Relaxed surfaces of GaAsMgTe (Pca21)

Miller indices refer to the conventional cell with roughly a = 7.3 Å, b = 8.8 Å, c = 6.8 Å. A slab's termination, or an adsorbate's site, needn't be the most stable one. Unless it was free, the lattice is the bulk crystal's, which may come from another functional.

A (010) slab (8 As, 8 Ga, 8 Mg and 8 Te atoms), relaxed in r2SCAN+rVV10:
32
Lattice="6.8257 0 0 0 7.256 0 0 0 29.4248" pbc="T T F"
Te 2.712 0.24 6.937
Te 6.125 3.388 6.937
Mg 0.115 0.838 7.573
Mg 3.527 2.79 7.573
As 2.421 4.289 9.354
Ga 6.764 4.314 9.378
Ga 3.351 6.57 9.378
As 5.834 6.595 9.354
Ga 6.777 0.72 11.135
Ga 3.364 2.908 11.135
As 2.418 0.65 11.217
As 5.831 2.978 11.217
Mg 6.625 4.171 13.385
Mg 3.212 6.713 13.385
Te 2.574 4.005 13.461
Te 5.987 6.879 13.461
Te 2.574 0.377 15.963
Mg 6.625 0.543 16.04
Mg 3.212 3.085 16.04
Te 5.987 3.251 15.963
As 2.418 4.278 18.208
As 5.831 6.606 18.208
Ga 6.777 4.348 18.29
Ga 3.364 6.536 18.29
Ga 6.764 0.686 20.047
Ga 3.351 2.942 20.047
As 2.421 0.661 20.071
As 5.834 2.967 20.071
Mg 0.115 4.466 21.852
Mg 3.527 6.418 21.852
Te 2.712 3.868 22.487
Te 6.125 7.016 22.487

A (120) slab (12 As, 12 Ga, 12 Mg and 12 Te atoms), relaxed in r2SCAN+rVV10:
48
Lattice="6.8257 0 0 0 16.9858 0 0 0 23.6735" pbc="T T F"
Te 2.767 1.712 6.818
As 2.514 6.314 7.107
Te 2.765 14.255 7.265
As 2.45 10.355 7.51
Mg 0.292 1.852 7.74
Ga 0.372 6.481 7.966
Mg 0.186 14.278 8.034
Mg 3.119 4.064 8.262
Ga 0.213 10.27 8.314
Ga 3.243 8.23 8.399
Te 5.931 4.204 8.497
As 5.76 8.261 8.656
Mg 3.142 16.642 8.67
Ga 3.271 12.196 8.898
As 5.787 12.234 8.959
Te 5.965 16.664 8.951
Te 2.548 3.546 11.008
Te 2.513 8.067 11.034
Mg 6.595 3.673 11.218
Mg 6.546 8.198 11.171
As 2.412 12.465 11.187
Ga 6.775 12.584 11.192
As 2.42 16.545 11.225
Ga 6.801 16.502 11.553
Ga 3.388 14.494 12.121
As 5.833 14.452 12.449
Ga 3.362 1.427 12.481
As 5.825 1.545 12.486
Mg 3.133 5.813 12.502
Mg 3.182 10.337 12.455
Te 5.926 5.943 12.64
Te 5.961 10.465 12.665
As 2.375 1.777 14.714
Te 2.552 14.333 14.723
Ga 6.684 1.814 14.776
As 2.347 5.749 15.017
Mg 6.555 14.355 15.004
Te 2.518 9.807 15.177
Ga 6.655 5.781 15.274
Ga 3.625 3.741 15.36
Mg 6.532 9.947 15.412
Mg 3.599 16.719 15.639
Ga 3.785 7.53 15.707
Mg 3.705 12.158 15.933
As 5.863 3.656 16.164
Te 6.177 16.741 16.408
As 5.927 7.697 16.566
Te 6.18 12.298 16.856

A (320) slab (20 As, 20 Ga, 20 Mg and 20 Te atoms), relaxed in r2SCAN+rVV10:
80
Lattice="6.8257 0 0 0 30.1968 0 0 0 23.3771" pbc="T T F"
Te 2.697 6.296 7.03
Te 2.686 29.401 7.049
As 5.911 11.753 7.072
Te 6.077 19.525 7.09
As 2.427 22.184 7.321
As 5.869 3.604 7.435
As 2.399 14.209 7.44
Te 6.056 26.381 7.527
Ga 3.703 12.239 7.741
Mg 0.082 5.894 7.762
Mg 3.454 19.899 7.756
Mg 0.181 28.907 7.908
Ga 0.096 13.684 8.016
Ga 3.669 4.133 8.102
Ga 0.245 21.732 8.078
Mg 3.447 26.996 8.095
Te 2.543 10.303 9.144
Te 2.56 17.727 9.236
Mg 6.569 10.521 9.267
Mg 6.595 17.844 9.285
As 5.824 15.333 9.421
Ga 3.293 23.102 9.378
Mg 3.205 0.363 9.501
Mg 3.229 7.581 9.469
Ga 3.36 15.124 9.506
Ga 6.732 3.057 9.628
Te 6.02 7.749 9.618
As 5.766 22.993 9.646
As 2.393 2.864 9.713
Te 5.988 0.419 9.817
Ga 6.757 25.235 9.83
As 2.407 25.344 9.799
Mg 3.181 11.762 11.466
Ga 6.775 14.458 11.511
Ga 3.367 4.141 11.575
As 2.41 14.259 11.588
Mg 3.15 18.973 11.644
Te 2.53 21.693 11.606
As 5.838 4.054 11.695
As 2.426 6.407 11.682
Te 5.976 11.82 11.678
Mg 6.563 21.685 11.733
Te 2.563 28.838 11.699
Ga 6.779 6.32 11.802
Te 5.942 18.965 11.771
As 5.823 26.4 11.789
Ga 3.362 26.2 11.866
Mg 6.593 28.896 11.911
Ga 3.344 15.424 13.547
Te 2.575 10.042 13.56
As 5.82 15.314 13.578
Ga 3.319 7.404 13.749
As 5.806 7.598 13.664
As 2.354 17.665 13.731
Te 2.607 2.713 13.759
Mg 6.642 2.881 13.908
Mg 6.618 10.099 13.876
Ga 6.773 25.534 13.871
Ga 6.706 17.556 13.999
As 2.411 25.325 13.956
Mg 3.182 22.814 14.092
Te 5.972 22.931 14.141
Mg 3.156 30.137 14.11
Te 5.955 0.158 14.233
Ga 0.257 6.329 15.275
Mg 0.034 13.662 15.282
Ga 3.658 18.926 15.299
Ga 3.509 26.974 15.361
Mg 3.594 11.751 15.469
Mg 3.494 4.567 15.615
Mg 0.041 20.759 15.621
Ga 0.29 28.419 15.636
As 2.456 6.858 15.943
Te 2.643 14.277 15.85
As 5.812 26.45 15.937
As 5.84 18.474 16.056
Te 6.109 4.166 16.347
Te 6.099 11.257 16.329
Te 2.664 21.133 16.287
As 2.498 28.905 16.305

A (110) slab (8 As, 8 Ga, 8 Mg and 8 Te atoms), relaxed in r2SCAN+rVV10 with the first 12 atoms held:
32
Lattice="6.8257 0 0 0 11.4266 0 0 0 24.5259" pbc="T T F"
Mg 3.26 1.841 10.425
Te 6.037 1.954 10.534
As 2.471 8.073 11.538
Ga 3.431 5.834 11.58
Ga 0.019 7.989 11.719
As 5.884 5.75 11.761
Te 2.625 0.442 12.765
Mg 6.673 0.555 12.874
As 5.884 9.549 13.334
Ga 3.431 9.356 13.381
Te 2.625 4.743 13.926
Mg 6.673 4.828 14.058
Te 2.766 7.387 6.949
As 5.936 4.683 7.603
Mg 0.157 6.995 7.673
Te 2.819 0.249 8.157
Ga 3.745 5.338 8.196
Mg 0.279 0.066 8.899
Mg 3.174 9.115 9.181
Te 6.016 9.009 9.32
Ga 6.79 4.498 9.857
As 2.449 4.298 9.952
Mg 3.183 2.142 14.916
Te 5.988 2.277 14.967
Ga 6.756 8.899 15.539
As 2.44 8.905 15.584
Mg 3.618 6.641 15.662
Te 6.226 6.41 16.323
Ga 0.351 0.674 16.726
Ga 3.6 10.715 16.723
As 2.541 1.336 17.303
As 5.873 10.236 17.414
